Relaxed structures: F-43m ZrCoBi(100) on Pbam PbZrO3(001)

4 cells of ZrCoBi(100) on 1 of PbZrO3(001), with [010] along [100]; the film is strained by −4.3% and −4.7% in the plane and +2.5% along its normal. The learned potential PET-MAD placed the film on the substrate, for up to three pairs of terminations. DFT then relaxed up to 6 Å on each side of the interface, with the rest of the substrate held and the rest of the film rigid, and the same atoms of each slab alone.

The interface (32 Bi, 32 Co, 72 O, 24 Pb and 56 Zr atoms), relaxed in r2SCAN+rVV10:
216
Lattice="5.8805 0 0 0 11.8044 0 0 0 64" pbc="T T F"
Pb 0.816 1.592 7.43
Pb 3.759 4.315 7.429
O 4.185 7.847 7.733
O 1.24 9.854 7.733
Pb 1.85 7.668 7.771
Pb 4.792 10.034 7.766
O 4.606 2.264 7.896
O 1.671 3.641 7.895
O 0.28 0.316 9.322
O 3.228 5.578 9.328
O 0.258 6.092 9.564
O 3.192 11.617 9.56
Zr 4.489 7.271 9.699
Zr 1.544 10.436 9.698
Zr 4.364 1.495 9.833
Zr 1.427 4.406 9.832
O 2.529 8.52 9.838
O 5.467 9.186 9.837
O 2.973 2.888 10.339
O 0.034 3.013 10.337
O 4.71 1.018 11.842
Pb 1.242 1.543 11.82
Pb 4.179 4.365 11.82
O 1.774 4.884 11.843
O 4.12 7.146 11.762
Pb 1.685 7.46 11.831
Pb 4.629 10.252 11.833
O 1.182 10.557 11.761
O 0.182 2.816 13.604
O 3.122 3.086 13.604
O 2.759 8.718 13.604
O 5.699 8.989 13.604
Zr 4.36 1.469 13.869
Zr 1.42 4.433 13.869
Zr 4.46 7.371 13.869
Zr 1.52 10.335 13.869
O 2.94 0 14.05
O 0 5.902 14.05
O 0 0 14.257
O 2.94 5.902 14.257
Pb 1.189 1.45 15.915
O 4.562 1.858 15.915
O 1.622 4.045 15.915
Pb 4.129 4.452 15.915
Pb 1.752 7.352 15.915
O 4.259 7.76 15.915
O 1.319 9.947 15.915
Pb 4.692 10.354 15.915
O 0 0 17.572
O 2.94 5.902 17.572
O 2.94 0 17.779
O 0 5.902 17.779
Zr 4.36 1.469 17.96
Zr 1.42 4.433 17.96
Zr 4.46 7.371 17.96
Zr 1.52 10.335 17.96
O 0.182 2.816 18.225
O 3.122 3.086 18.225
O 2.759 8.718 18.225
O 5.699 8.989 18.225
O 4.705 1.11 20.011
Pb 1.231 1.52 20.011
Pb 4.172 4.382 20.011
O 1.764 4.792 20.011
O 4.116 7.013 20.011
Pb 1.709 7.422 20.011
Pb 4.649 10.284 20.011
O 1.176 10.694 20.011
O 0.182 2.816 21.797
O 3.122 3.086 21.797
O 2.759 8.718 21.797
O 5.699 8.989 21.797
Zr 4.36 1.469 22.062
Zr 1.42 4.433 22.062
Zr 4.46 7.371 22.062
Zr 1.52 10.335 22.062
O 2.94 0 22.243
O 0 5.902 22.243
O 0 0 22.45
O 2.94 5.902 22.45
Pb 1.189 1.45 24.108
O 4.562 1.858 24.108
O 1.622 4.045 24.108
Pb 4.129 4.452 24.108
Pb 1.752 7.352 24.108
O 4.259 7.76 24.108
O 1.319 9.947 24.108
Pb 4.692 10.354 24.108
O 0 0 25.765
O 2.94 5.902 25.765
O 2.945 11.798 25.863
O 0.008 5.907 25.952
Zr 4.354 1.453 26.143
Zr 4.449 7.351 26.145
Zr 1.519 10.345 26.145
Zr 1.411 4.417 26.152
O 3.069 3.054 26.407
O 2.878 8.812 26.428
O 0.07 2.904 26.472
O 5.755 8.963 26.495
O 4.457 1.063 28.202
Pb 4.241 4.256 28.169
O 1.77 4.813 28.211
O 4.186 6.989 28.208
Pb 4.395 10.15 28.153
O 1.557 10.702 28.219
Pb 1.343 1.518 28.348
Pb 1.544 7.452 28.264
O 2.862 2.749 29.89
O 5.837 3.077 29.89
O 2.796 8.636 29.942
O 5.775 8.988 29.881
Zr 4.434 1.351 30.201
Zr 1.549 4.495 30.206
O 0.363 6.193 30.216
Zr 4.45 7.243 30.192
Zr 1.554 10.37 30.208
O 0.397 0.329 30.306
O 3.418 5.45 30.802
O 3.416 11.36 30.792
Co 5.478 3.339 31.703
Co 5.473 9.25 31.704
Zr 3.799 5.014 32.925
Zr 3.807 10.916 32.921
Zr 0.874 1.992 33.145
Bi 3.79 2.033 33.232
Zr 0.874 7.904 33.169
Bi 3.79 7.933 33.228
Bi 0.896 4.972 33.267
Bi 0.905 10.873 33.272
Co 5.279 0.543 34.746
Co 2.341 3.479 34.776
Co 5.279 6.448 34.751
Co 2.342 9.377 34.782
Bi 0.893 1.983 36.334
Bi 3.827 4.95 36.293
Bi 0.894 7.885 36.342
Bi 3.828 10.853 36.292
Zr 3.834 2 36.366
Zr 0.884 4.936 36.375
Zr 3.835 7.902 36.367
Zr 0.885 10.838 36.377
Co 2.363 0.514 37.925
Co 5.303 3.466 37.925
Co 2.363 6.417 37.925
Co 5.303 9.368 37.925
Zr 0.893 1.99 39.506
Bi 3.833 1.99 39.506
Bi 0.893 4.941 39.506
Zr 3.833 4.941 39.506
Zr 0.893 7.892 39.506
Bi 3.833 7.892 39.506
Bi 0.893 10.843 39.506
Zr 3.833 10.843 39.506
Co 5.303 0.514 41.087
Co 2.363 3.466 41.087
Co 5.303 6.417 41.087
Co 2.363 9.368 41.087
Bi 0.893 1.99 42.667
Zr 3.833 1.99 42.667
Zr 0.893 4.941 42.667
Bi 3.833 4.941 42.667
Bi 0.893 7.892 42.667
Zr 3.833 7.892 42.667
Zr 0.893 10.843 42.667
Bi 3.833 10.843 42.667
Co 2.363 0.514 44.248
Co 5.303 3.466 44.248
Co 2.363 6.417 44.248
Co 5.303 9.368 44.248
Zr 0.893 1.99 45.829
Bi 3.833 1.99 45.829
Bi 0.893 4.941 45.829
Zr 3.833 4.941 45.829
Zr 0.893 7.892 45.829
Bi 3.833 7.892 45.829
Bi 0.893 10.843 45.829
Zr 3.833 10.843 45.829
Co 5.303 0.514 47.409
Co 2.363 3.466 47.409
Co 5.303 6.417 47.409
Co 2.363 9.368 47.409
Bi 0.893 1.99 48.99
Zr 3.833 1.99 48.99
Zr 0.893 4.941 48.99
Bi 3.833 4.941 48.99
Bi 0.893 7.892 48.99
Zr 3.833 7.892 48.99
Zr 0.893 10.843 48.99
Bi 3.833 10.843 48.99
Co 2.363 0.514 50.571
Co 5.303 3.466 50.571
Co 2.363 6.417 50.571
Co 5.303 9.368 50.571
Bi 3.838 2.001 52.086
Bi 0.882 4.936 52.087
Bi 3.838 7.904 52.086
Bi 0.882 10.839 52.087
Zr 0.899 1.983 52.216
Zr 3.821 4.952 52.216
Zr 0.899 7.885 52.216
Zr 3.821 10.854 52.216
Co 5.299 0.518 53.706
Co 2.36 3.467 53.71
Co 5.299 6.42 53.706
Co 2.36 9.369 53.71
Zr 3.661 1.823 55.108
Zr 1.051 5.113 55.111
Zr 3.661 7.725 55.108
Zr 1.051 11.015 55.111
Bi 0.705 2.178 55.565
Bi 4.005 4.763 55.559
Bi 0.705 8.08 55.565
Bi 4.005 10.666 55.559
Co 2.351 0.516 56.616
Co 2.351 6.418 56.616

The strained slab of F-43m ZrCoBi(100) alone (32 Bi, 32 Co and 32 Zr atoms), relaxed in r2SCAN+rVV10:
96
Lattice="5.8805 0 0 0 11.8044 0 0 0 38.4" pbc="T T F"
Co 5.346 3.422 6.816
Co 5.346 9.324 6.816
Bi 3.709 1.78 7.914
Bi 1.103 5.065 7.913
Bi 3.709 7.682 7.914
Bi 1.103 10.967 7.913
Zr 0.791 2.094 8.274
Zr 4.02 4.751 8.274
Zr 0.791 7.996 8.274
Zr 4.02 10.653 8.274
Co 5.346 0.471 9.731
Co 2.406 3.422 9.733
Co 5.346 6.374 9.731
Co 2.406 9.325 9.733
Zr 3.889 1.96 11.232
Zr 0.923 4.885 11.232
Zr 3.889 7.862 11.232
Zr 0.923 10.787 11.232
Bi 0.946 1.936 11.344
Bi 3.865 4.909 11.344
Bi 0.946 7.838 11.344
Bi 3.865 10.811 11.344
Co 2.406 0.471 12.877
Co 5.346 3.422 12.877
Co 2.406 6.374 12.877
Co 5.346 9.325 12.877
Zr 0.936 1.947 14.458
Bi 3.876 1.947 14.458
Bi 0.936 4.898 14.458
Zr 3.876 4.898 14.458
Zr 0.936 7.849 14.458
Bi 3.876 7.849 14.458
Bi 0.936 10.8 14.458
Zr 3.876 10.8 14.458
Co 5.346 0.471 16.039
Co 2.406 3.422 16.039
Co 5.346 6.374 16.039
Co 2.406 9.325 16.039
Bi 0.936 1.947 17.619
Zr 3.876 1.947 17.619
Zr 0.936 4.898 17.619
Bi 3.876 4.898 17.619
Bi 0.936 7.849 17.619
Zr 3.876 7.849 17.619
Zr 0.936 10.8 17.619
Bi 3.876 10.8 17.619
Co 2.406 0.471 19.2
Co 5.346 3.422 19.2
Co 2.406 6.374 19.2
Co 5.346 9.325 19.2
Zr 0.936 1.947 20.781
Bi 3.876 1.947 20.781
Bi 0.936 4.898 20.781
Zr 3.876 4.898 20.781
Zr 0.936 7.849 20.781
Bi 3.876 7.849 20.781
Bi 0.936 10.8 20.781
Zr 3.876 10.8 20.781
Co 5.346 0.471 22.362
Co 2.406 3.422 22.362
Co 5.346 6.374 22.362
Co 2.406 9.325 22.362
Bi 0.936 1.947 23.942
Zr 3.876 1.947 23.942
Zr 0.936 4.898 23.942
Bi 3.876 4.898 23.942
Bi 0.936 7.849 23.942
Zr 3.876 7.849 23.942
Zr 0.936 10.8 23.942
Bi 3.876 10.8 23.942
Co 2.406 0.471 25.523
Co 5.346 3.422 25.523
Co 2.406 6.374 25.523
Co 5.346 9.325 25.523
Bi 3.881 1.958 27.038
Bi 0.925 4.893 27.039
Bi 3.881 7.86 27.038
Bi 0.925 10.796 27.039
Zr 0.942 1.94 27.168
Zr 3.863 4.908 27.168
Zr 0.942 7.842 27.168
Zr 3.863 10.811 27.168
Co 5.341 0.475 28.658
Co 2.402 3.424 28.662
Co 5.341 6.377 28.658
Co 2.402 9.326 28.662
Zr 3.704 1.78 30.06
Zr 1.093 5.069 30.063
Zr 3.704 7.682 30.06
Zr 1.093 10.972 30.063
Bi 0.748 2.135 30.517
Bi 4.047 4.72 30.511
Bi 0.748 8.037 30.517
Bi 4.047 10.622 30.511
Co 2.394 0.473 31.568
Co 2.394 6.375 31.568

The interface (32 Bi, 32 Co, 72 O, 24 Pb and 56 Zr atoms), relaxed in r2SCAN+rVV10:
216
Lattice="5.8805 0 0 0 11.8044 0 0 0 64" pbc="T T F"
O 0.055 2.835 7.309
O 2.994 3.064 7.311
O 2.888 8.742 7.307
O 5.832 8.959 7.297
O 2.938 0.002 7.584
Zr 4.312 1.585 7.611
Zr 1.372 4.317 7.613
O 5.872 5.895 7.589
Zr 4.505 7.492 7.611
Zr 1.564 10.216 7.614
O 2.937 5.903 7.894
O 0.001 11.802 7.894
Pb 1.255 1.322 9.409
Pb 4.201 4.589 9.406
Pb 1.68 7.224 9.418
Pb 4.617 10.495 9.425
O 4.401 1.775 9.551
O 1.453 4.12 9.552
O 4.426 7.681 9.552
O 1.484 10.019 9.553
O 0.002 0 11.148
O 2.937 5.905 11.145
O 5.878 5.901 11.487
O 2.945 11.802 11.484
Zr 4.368 1.481 11.627
Zr 1.427 4.426 11.626
Zr 4.452 7.381 11.626
Zr 1.513 10.328 11.627
O 0.182 2.816 11.884
O 3.122 3.086 11.884
O 2.759 8.718 11.884
O 5.699 8.989 11.884
O 4.705 1.11 13.67
Pb 1.231 1.52 13.67
Pb 4.172 4.382 13.67
O 1.764 4.792 13.67
O 4.116 7.013 13.67
Pb 1.709 7.422 13.67
Pb 4.649 10.284 13.67
O 1.176 10.694 13.67
O 0.182 2.816 15.456
O 3.122 3.086 15.456
O 2.759 8.718 15.456
O 5.699 8.989 15.456
Zr 4.36 1.469 15.721
Zr 1.42 4.433 15.721
Zr 4.46 7.371 15.721
Zr 1.52 10.335 15.721
O 2.94 0 15.902
O 0 5.902 15.902
O 0 0 16.108
O 2.94 5.902 16.108
Pb 1.189 1.45 17.766
O 4.562 1.858 17.766
O 1.622 4.045 17.766
Pb 4.129 4.452 17.766
Pb 1.752 7.352 17.766
O 4.259 7.76 17.766
O 1.319 9.947 17.766
Pb 4.692 10.354 17.766
O 0 0 19.424
O 2.94 5.902 19.424
O 2.94 0 19.631
O 0 5.902 19.631
Zr 4.36 1.469 19.812
Zr 1.42 4.433 19.812
Zr 4.46 7.371 19.812
Zr 1.52 10.335 19.812
O 0.182 2.816 20.077
O 3.122 3.086 20.077
O 2.759 8.718 20.077
O 5.699 8.989 20.077
O 4.705 1.11 21.863
Pb 1.231 1.52 21.863
Pb 4.172 4.382 21.863
O 1.764 4.792 21.863
O 4.116 7.013 21.863
Pb 1.709 7.422 21.863
Pb 4.649 10.284 21.863
O 1.176 10.694 21.863
O 0.182 2.816 23.649
O 3.122 3.086 23.649
O 2.759 8.718 23.649
O 5.699 8.989 23.649
Zr 4.36 1.469 23.914
Zr 1.42 4.433 23.914
Zr 4.46 7.371 23.914
Zr 1.52 10.335 23.914
O 2.94 0 24.095
O 0 5.902 24.095
O 0 0 24.302
O 2.94 5.902 24.302
Pb 1.195 1.422 25.938
Pb 4.1 4.441 25.933
O 4.528 1.86 25.958
O 1.649 4.071 25.967
Pb 1.755 7.351 25.966
O 4.296 7.766 25.957
O 1.299 9.955 25.965
Pb 4.709 10.355 25.956
O 0.007 0.037 27.537
O 3.006 5.899 27.573
O 0.112 6.018 27.947
O 2.933 11.802 27.876
Zr 4.38 1.472 27.997
Zr 1.432 4.414 28.03
Zr 4.451 7.38 27.985
Zr 1.509 10.332 28.035
O 0.196 2.822 28.294
O 3.175 3.129 28.282
O 2.666 8.639 28.256
O 5.595 9.083 28.262
O 4.733 1.042 30.03
Pb 4.099 4.439 30.05
O 1.896 4.947 29.982
Pb 1.696 7.239 30.021
O 1.024 10.826 29.993
Pb 1.237 1.355 30.065
O 4.126 7.039 30.056
Pb 4.701 10.293 30.065
Co 4.728 1.53 31.799
Co 4.566 7.513 31.777
Bi 3.05 0.018 33.193
Bi 0.333 3.182 33.176
Bi 0.294 9.063 33.166
Bi 3.02 5.901 33.256
Zr 0.137 0.209 33.381
Zr 3.266 2.971 33.407
Zr 0.092 6.114 33.39
Zr 3.219 8.877 33.373
Co 1.685 1.603 34.901
Co 4.628 4.542 34.909
Co 1.657 7.508 34.905
Co 4.617 10.441 34.893
Zr 3.157 0.131 36.439
Zr 0.202 3.065 36.44
Zr 0.193 8.97 36.438
Bi 0.214 0.117 36.496
Bi 3.143 3.083 36.506
Bi 0.211 6.019 36.504
Zr 3.153 6.037 36.456
Bi 3.135 8.985 36.494
Co 4.617 1.601 38.054
Co 1.677 4.552 38.054
Co 4.617 7.503 38.054
Co 1.677 10.454 38.054
Zr 0.206 0.125 39.635
Bi 3.147 0.125 39.635
Bi 0.206 3.076 39.635
Zr 3.147 3.076 39.635
Zr 0.206 6.027 39.635
Bi 3.147 6.027 39.635
Bi 0.206 8.979 39.635
Zr 3.147 8.979 39.635
Co 1.677 1.601 41.216
Co 4.617 4.552 41.216
Co 1.677 7.503 41.216
Co 4.617 10.454 41.216
Bi 0.206 0.125 42.796
Zr 3.147 0.125 42.796
Zr 0.206 3.076 42.796
Bi 3.147 3.076 42.796
Bi 0.206 6.027 42.796
Zr 3.147 6.027 42.796
Zr 0.206 8.979 42.796
Bi 3.147 8.979 42.796
Co 4.617 1.601 44.377
Co 1.677 4.552 44.377
Co 4.617 7.503 44.377
Co 1.677 10.454 44.377
Zr 0.206 0.125 45.958
Bi 3.147 0.125 45.958
Bi 0.206 3.076 45.958
Zr 3.147 3.076 45.958
Zr 0.206 6.027 45.958
Bi 3.147 6.027 45.958
Bi 0.206 8.979 45.958
Zr 3.147 8.979 45.958
Co 1.677 1.601 47.538
Co 4.617 4.552 47.538
Co 1.677 7.503 47.538
Co 4.617 10.454 47.538
Bi 0.206 0.125 49.119
Zr 3.147 0.125 49.119
Zr 0.206 3.076 49.119
Bi 3.147 3.076 49.119
Bi 0.206 6.027 49.119
Zr 3.147 6.027 49.119
Zr 0.206 8.979 49.119
Bi 3.147 8.979 49.119
Co 4.617 1.601 50.7
Co 1.677 4.552 50.7
Co 4.617 7.503 50.7
Co 1.677 10.454 50.7
Bi 3.152 0.137 52.215
Bi 0.196 3.072 52.216
Bi 3.152 6.039 52.215
Bi 0.196 8.974 52.216
Zr 0.212 0.118 52.345
Zr 3.134 3.087 52.345
Zr 0.212 6.021 52.345
Zr 3.134 8.989 52.345
Co 1.673 1.602 53.839
Co 4.612 4.556 53.835
Co 1.673 7.505 53.839
Co 4.612 10.458 53.835
Zr 0.364 3.248 55.24
Zr 2.974 5.86 55.237
Zr 0.364 9.15 55.24
Zr 2.974 11.762 55.237
Bi 0.018 0.313 55.694
Bi 3.318 2.899 55.688
Bi 0.018 6.216 55.694
Bi 3.318 8.801 55.688
Co 1.665 4.553 56.745
Co 1.665 10.456 56.745
